Relaxed crystal structures

GeAsTe (P-3m1), relaxed in r2SCAN+rVV10:
{"group": "P-3m1", "cell": {"a": 3.941, "c": 11.462}, "sites": [["As", "2d", "1/3", "2/3", 0.0533], ["Ge", "2c", 0, 0, 0.2207], ["Te", "2d", "2/3", "1/3", 0.3522]]}

GeAs2Te (R3m), relaxed in r2SCAN+rVV10:
{"group": "R3m", "cell": {"a": 3.888, "c": 22.889}, "sites": [["As", "3a", 0, 0, 0], ["As", "3a", 0, 0, 0.721], ["Ge", "3a", 0, 0, 0.4742], ["Te", "3a", 0, 0, 0.2073]]}

Ge3As2Te3 (Cm), relaxed in r2SCAN+rVV10:
{"group": "Cm", "cell": {"a": 8.473, "b": 8.171, "c": 5.929, "beta": 94.21}, "sites": [["As", "2a", 0, 0, 0.985], ["As", "2a", 0.9735, 0, 0.5747], ["Ge", "2a", 0.5043, 0, 0.0279], ["Ge", "4b", 0.7641, 0.2335, 0.544], ["Te", "2a", 0.4766, 0, 0.564], ["Te", "4b", 0.2328, 0.2525, 0.0642]]}

Ge9As2Te9 (Cm), relaxed in PBEsol:
{"group": "Cm", "cell": {"a": 18.039, "b": 4.102, "c": 14.164, "beta": 102.15}, "sites": [["As", "2a", 0.9994, 0, 0.9871], ["As", "2a", 0.4564, 0, 0.8767], ["Ge", "2a", 0.7029, 0, 0.1095], ["Ge", "2a", 0.4046, 0, 0.2097], ["Ge", "2a", 0.1014, 0, 0.3063], ["Ge", "2a", 0.8021, 0, 0.4116], ["Ge", "2a", 0.5028, 0, 0.5118], ["Ge", "2a", 0.2024, 0, 0.6142], ["Ge", "2a", 0.9024, 0, 0.7168], ["Ge", "2a", 0.5959, 0, 0.8129], ["Ge", "2a", 0.3144, 0, 0.909], ["Te", "2a", 0.1549, 0, 0.9751], ["Te", "2a", 0.8546, 0, 0.0775], ["Te", "2a", 0.5538, 0, 0.1737], ["Te", "2a", 0.254, 0, 0.2783], ["Te", "2a", 0.9534, 0, 0.3792], ["Te", "2a", 0.654, 0, 0.4803], ["Te", "2a", 0.3541, 0, 0.5841], ["Te", "2a", 0.0519, 0, 0.6795], ["Te", "2a", 0.7531, 0, 0.7822]]}

Ge9As2Te9 (Cm), relaxed in r2SCAN+rVV10:
{"group": "Cm", "cell": {"a": 18.174, "b": 4.111, "c": 14.687, "beta": 103.92}, "sites": [["As", "2a", 0.9994, 0, 0.9871], ["As", "2a", 0.4534, 0, 0.8801], ["Ge", "2a", 0.7005, 0, 0.1127], ["Ge", "2a", 0.402, 0, 0.213], ["Ge", "2a", 0.1001, 0, 0.3106], ["Ge", "2a", 0.8019, 0, 0.4142], ["Ge", "2a", 0.5038, 0, 0.5142], ["Ge", "2a", 0.2044, 0, 0.6172], ["Ge", "2a", 0.9058, 0, 0.7189], ["Ge", "2a", 0.6022, 0, 0.814], ["Ge", "2a", 0.3173, 0, 0.9128], ["Te", "2a", 0.1493, 0, 0.9821], ["Te", "2a", 0.8484, 0, 0.086], ["Te", "2a", 0.5484, 0, 0.1835], ["Te", "2a", 0.2492, 0, 0.2863], ["Te", "2a", 0.9499, 0, 0.3871], ["Te", "2a", 0.6516, 0, 0.4886], ["Te", "2a", 0.3523, 0, 0.5918], ["Te", "2a", 0.0512, 0, 0.6867], ["Te", "2a", 0.7532, 0, 0.7897]]}

Ge9As2Te9 (R3m), relaxed in r2SCAN+rVV10:
{"group": "R3m", "cell": {"a": 4.003, "c": 118.96}, "sites": [["Te", "3a", 0, 0, 0], ["Ge", "3a", 0, 0, 0.3458], ["As", "3a", 0, 0, 0.6952], ["As", "3a", 0, 0, 0.0386], ["Ge", "3a", 0, 0, 0.3878], ["Te", "3a", 0, 0, 0.7337], ["Ge", "3a", 0, 0, 0.0869], ["Te", "3a", 0, 0, 0.4327], ["Te", "3a", 0, 0, 0.7942], ["Ge", "3a", 0, 0, 0.14], ["Ge", "3a", 0, 0, 0.4887], ["Te", "3a", 0, 0, 0.8345], ["Te", "3a", 0, 0, 0.1962], ["Ge", "3a", 0, 0, 0.542], ["Ge", "3a", 0, 0, 0.8907], ["Te", "3a", 0, 0, 0.2365], ["Te", "3a", 0, 0, 0.5982], ["Ge", "3a", 0, 0, 0.944], ["Ge", "3a", 0, 0, 0.2927], ["Te", "3a", 0, 0, 0.6385]]}
